Relaxed crystal structures

ZnHf3N2 (P63/mmc), relaxed in r2SCAN:
{"group": "P6_3/mmc", "cell": {"a": 3.212, "c": 19.018}, "sites": [["Zn", "2b", 0, 0, 0.25], ["Hf", "2a", 0, 0, 0], ["Hf", "4f", "1/3", "2/3", 0.135], ["N", "4f", "1/3", "2/3", 0.5686]]}
